Relaxed structures from a DFT study of the aqueous oxidation of the Si-Si bond of SiH-Si at a corner of a ten-atom cage cut from silicon and capped with H, as on a (111) face (a cluster model of silicon) by HO2⁻; 3 further explicit waters, multistep oxidation

They can include metastable forms and fragments. Learned potentials proposed many of the starting structures.

The reactants' complex (23 H, 5 O and 10 Si atoms, charge -1, singlet), relaxed in B3LYP-D4 in a continuum of water:
38
pbc="F F F"
Si 1.613 -3.52 0.106
Si 2.817 -2.151 -1.377
Si 3.655 -0.292 -0.211
Si 1.881 0.927 0.733
Si 0.803 -0.526 2.22
Si -0.165 -2.301 1.043
Si -1.524 -1.679 -0.757
Si -0.389 -0.185 -2.156
Si 1.393 -1.401 -3.088
Si 0.553 1.655 -1.053
O -2.72 0.244 1.918
O -1.744 0.797 0.977
O -1.006 2.905 2.295
O -3.045 4.274 0.958
O -3.418 1.972 -0.599
H 1.101 -4.711 -0.628
H 2.531 -4.012 1.173
H 3.949 -2.924 -1.97
H 4.433 0.567 -1.149
H 4.592 -0.754 0.853
H 2.445 2.1 1.464
H -0.104 0.138 3.184
H 1.898 -1.135 3.04
H -0.915 -3.2 1.971
H -2.896 -1.258 -0.371
H -1.716 -2.924 -1.567
H -1.286 0.28 -3.256
H 0.879 -2.569 -3.858
H 2.167 -0.546 -4.034
H -0.461 2.658 -0.647
H 1.459 2.332 -2.029
H -3.091 -0.505 1.421
H -1.255 2.045 1.804
H -1.125 2.704 3.235
H -2.328 3.893 1.514
H -3.256 3.535 0.343
H -3.01 2.081 -1.47
H -2.715 1.489 -0.029

The products' complex (23 H, 5 O and 10 Si atoms, charge -1, singlet), relaxed in B3LYP-D4 in a continuum of water:
38
pbc="F F F"
Si -0.498 -3.746 1.008
Si -0.62 -2.838 -1.151
Si 1.577 -2.271 -1.739
Si 2.594 -0.729 -0.287
Si 2.053 -1.018 1.988
Si 0 -2.03 2.527
Si -1.836 -0.57 2.54
Si -2.1 0.538 0.478
Si -2.186 -1.086 -1.241
Si 2.237 1.41 -1.19
O -0.211 3.843 -2.998
O 0.669 1.643 -1.649
O -0.958 1.663 0.25
O 0.431 2.744 2.238
O -1.795 4.102 -0.627
H -1.792 -4.379 1.39
H 0.549 -4.807 1.042
H -1.063 -3.906 -2.099
H 2.368 -3.536 -1.746
H 1.624 -1.718 -3.123
H 4.071 -0.957 -0.372
H 2.161 0.298 2.682
H 3.119 -1.885 2.569
H 0.172 -2.619 3.89
H -3.041 -1.403 2.834
H -1.693 0.402 3.663
H -3.477 1.139 0.488
H -3.524 -1.75 -1.173
H -2.1 -0.44 -2.584
H 3.067 1.52 -2.421
H 2.688 2.468 -0.242
H -0.719 3.545 -3.767
H -0.086 2.308 1.502
H -0.031 1.626 -0.875
H 0.147 3.015 -2.591
H 1.058 2.068 2.532
H -1.324 4.137 -1.485
H -1.528 3.22 -0.262

An intermediate (23 H, 5 O and 10 Si atoms, charge -1, singlet), relaxed in B3LYP-D4 in a continuum of water:
38
pbc="F F F"
Si 3.894 0.468 1.81
Si 3.262 2.229 0.394
Si 1.468 3.405 1.334
Si -0.358 1.929 1.423
Si 0.288 0.423 3.108
Si 2.034 -0.89 2.261
Si 1.288 -1.808 0.237
Si 0.68 -0.17 -1.335
Si 2.477 1.318 -1.618
Si -1.333 0.893 -0.694
O -2.089 0.116 -2.2
O -3.518 0.41 -2.293
O -2.643 -3.408 -0.692
O -4.619 -1.504 -0.674
O -1.93 -2.4 -3.122
H 4.981 -0.335 1.18
H 4.44 1.016 3.085
H 4.448 3.097 0.121
H 1.887 3.987 2.646
H 1.183 4.57 0.442
H -1.448 2.743 2.078
H 0.726 1.045 4.396
H -0.833 -0.501 3.462
H 2.436 -1.988 3.192
H 0.118 -2.696 0.504
H 2.353 -2.674 -0.348
H 0.583 -0.898 -2.639
H 3.582 0.583 -2.301
H 2.071 2.424 -2.535
H -1.68 2.274 -1.145
H -2.319 0.232 0.214
H -3.922 -0.279 -1.7
H -1.904 -3.217 -0.094
H -2.325 -3.121 -1.586
H -4.718 -1.128 0.214
H -3.917 -2.197 -0.58
H -2.683 -2.501 -3.723
H -1.962 -1.449 -2.823

An intermediate (23 H, 5 O and 10 Si atoms, charge -1, singlet), relaxed in B3LYP-D4 in a continuum of water:
38
pbc="F F F"
Si 1.65 1.339 -1.325
Si 1.773 0.971 0.987
Si 3.401 -0.662 1.415
Si 2.694 -2.657 0.409
Si 2.833 -2.256 -1.895
Si 1.194 -0.671 -2.442
Si -0.927 -1.495 -1.848
Si -1.388 -1.286 0.459
Si -0.28 0.233 1.866
Si 0.428 -3.024 0.952
O -2.795 -0.156 -0.005
O -3.677 0.114 1.128
O -1.515 3.898 0.357
O -2.406 2.103 -1.457
O -3.549 2.755 1.819
H 0.603 2.351 -1.638
H 2.949 1.891 -1.809
H 2.16 2.253 1.653
H 4.735 -0.227 0.905
H 3.535 -0.827 2.892
H 3.648 -3.751 0.772
H 4.185 -1.768 -2.297
H 2.572 -3.503 -2.672
H 1.214 -0.417 -3.915
H -1.91 -0.843 -2.767
H -0.955 -2.947 -2.196
H -2.317 -2.252 1.127
H -1.065 1.454 2.209
H 0.037 -0.423 3.171
H 0.126 -4.354 0.312
H 0.458 -3.366 2.419
H -3.549 1.083 1.306
H -0.652 3.628 0.704
H -1.72 3.249 -0.366
H -1.793 1.872 -2.17
H -2.538 1.265 -0.938
H -4.353 3.203 1.515
H -2.809 3.226 1.362
